Relaxed structures from a DFT study of Ag on Zn's site next to a vacancy of O in ZnO (P63mc)

They can include metastable forms, forms that only their symmetry keeps from distorting, and reference structures, such as a clean host or a free molecule. Many lattices were held, and may come from another functional. Learned potentials proposed many of the starting structures, and made any amorphous part.

A supercell with the defect (1 Ag, 69 O and 69 Zn atoms, charge -1), relaxed in r2SCAN:
139
Lattice="0 11.2078 -5.2115 8.0885 -8.4059 -5.2115 -8.0885 -8.4059 -5.2115" pbc="T T T"
O -0.006 -3.738 -13.654
Zn -0.002 -7.644 -13.078
Zn -1.608 -4.697 -13.028
Zn 1.605 -4.684 -13.027
Zn -3.238 -1.876 -13.042
Zn -0.005 -1.866 -13.032
Zn 3.237 -1.874 -13.032
O -1.633 -10.266 -11.073
O -3.25 -7.465 -11.052
O -0.016 -7.464 -11.069
O -1.624 -4.666 -11.051
O -3.239 -1.871 -11.071
O -4.859 0.938 -11.064
O 1.615 0.934 -11.074
O -0.009 -13.089 -11.047
O 3.243 -7.457 -11.045
O 1.617 -4.665 -11.046
O -0.005 -1.865 -11.05
O 3.246 -1.865 -11.047
O -1.627 0.929 -11.047
O 4.856 0.929 -11.048
O 1.61 -10.269 -10.936
Zn -0.002 -14.948 -10.422
Zn -1.614 -12.126 -10.444
Zn 1.615 -12.131 -10.449
Zn -0.008 -9.339 -10.421
Zn -1.623 -6.538 -10.434
Zn 1.606 -6.549 -10.445
Zn -3.247 -3.73 -10.426
Zn -0.005 -3.734 -10.429
Zn 3.237 -3.735 -10.427
Zn -4.866 -0.941 -10.41
Zn -1.634 -0.941 -10.414
Zn 1.619 -0.93 -10.438
Zn 4.869 -0.939 -10.416
Zn -6.479 1.852 -10.413
Zn -3.247 1.862 -10.415
Zn -0.002 1.862 -10.437
Zn 3.231 1.863 -10.438
Zn 6.481 1.852 -10.418
O -1.622 -12.142 -8.457
O -3.241 -9.34 -8.453
O -1.623 -6.536 -8.45
O 1.615 -6.539 -8.456
O -6.483 -3.802 -8.476
O -4.798 -0.889 -8.474
O 1.635 -0.935 -8.454
O 0.001 1.863 -8.455
O 3.242 1.86 -8.456
O 1.619 4.668 -8.46
O 4.863 4.656 -8.453
O 1.618 -12.159 -8.44
O -0.021 -9.333 -8.428
O 3.249 -9.334 -8.443
O -4.852 -6.538 -8.438
O 4.858 -6.527 -8.442
O -3.234 -3.738 -8.449
O 0 -3.736 -8.448
O 3.235 -3.734 -8.447
O 6.466 -3.7 -8.436
O -1.611 -0.941 -8.44
O 4.896 -0.948 -8.434
O 6.503 1.835 -8.435
O -6.504 1.859 -8.434
O -3.233 1.886 -8.438
O -4.86 4.661 -8.44
O -1.614 4.681 -8.446
Ag -7.016 -1.551 -8.006
Zn 1.616 -10.275 -7.864
Zn 6.621 -1.776 -7.87
Zn -4.856 -10.277 -7.821
Zn -1.632 -10.28 -7.816
Zn 4.852 -10.278 -7.819
Zn -3.24 -7.471 -7.818
Zn -0.005 -7.466 -7.824
Zn 3.237 -7.471 -7.833
Zn -1.624 -4.665 -7.826
Zn 1.619 -4.672 -7.832
Zn -4.879 -4.637 -7.819
Zn 4.867 -4.649 -7.821
Zn -3.273 -1.864 -7.816
Zn 0.009 -1.864 -7.826
Zn 3.26 -1.865 -7.822
Zn -4.866 0.927 -7.821
Zn -1.625 0.929 -7.822
Zn 1.619 0.934 -7.821
Zn 4.862 0.929 -7.818
Zn -3.23 3.746 -7.813
Zn 0.001 3.735 -7.826
Zn 3.235 3.734 -7.83
Zn -1.599 6.548 -7.802
Zn 1.612 6.54 -7.819
O 1.619 -4.671 -5.852
O -0.006 3.736 -5.856
O 3.233 3.739 -5.858
O 1.601 6.548 -5.862
O -6.476 -7.486 -5.836
O -3.235 -7.477 -5.837
O -0.004 -7.471 -5.84
O 3.235 -7.473 -5.847
O 6.471 -7.49 -5.836
O -4.849 -4.682 -5.832
O -1.619 -4.671 -5.846
O 4.852 -4.674 -5.84
O -3.225 -1.871 -5.833
O 0.005 -1.863 -5.848
O 3.229 -1.864 -5.844
O -1.614 0.936 -5.841
O 1.615 0.939 -5.842
O -3.224 3.749 -5.833
O -1.584 6.558 -5.828
O -0.001 9.301 -5.83
Zn -4.858 -6.545 -5.213
Zn -1.623 -6.535 -5.213
Zn 1.617 -6.538 -5.224
Zn 4.856 -6.543 -5.221
Zn -3.241 -3.737 -5.211
Zn -0.001 -3.734 -5.232
Zn 3.236 -3.735 -5.221
Zn -4.862 -0.938 -5.241
Zn -1.616 -0.934 -5.214
Zn 1.616 -0.928 -5.209
Zn 4.852 -0.931 -5.222
Zn -3.23 1.876 -5.213
Zn 0 1.879 -5.207
Zn 3.227 1.885 -5.202
Zn -1.602 4.685 -5.201
Zn 1.613 4.686 -5.2
Zn 0.011 7.467 -5.043
O 0.004 -3.735 -3.26
O -3.228 -3.744 -3.229
O 3.234 -3.739 -3.246
O -1.612 -0.943 -3.233
O 1.612 -0.933 -3.233
O -0.014 1.86 -3.231
Zn 0.003 -1.883 -2.596
Zn -1.62 0.925 -2.607
Zn 1.613 0.943 -2.606
Zn 0.002 3.754 -2.609
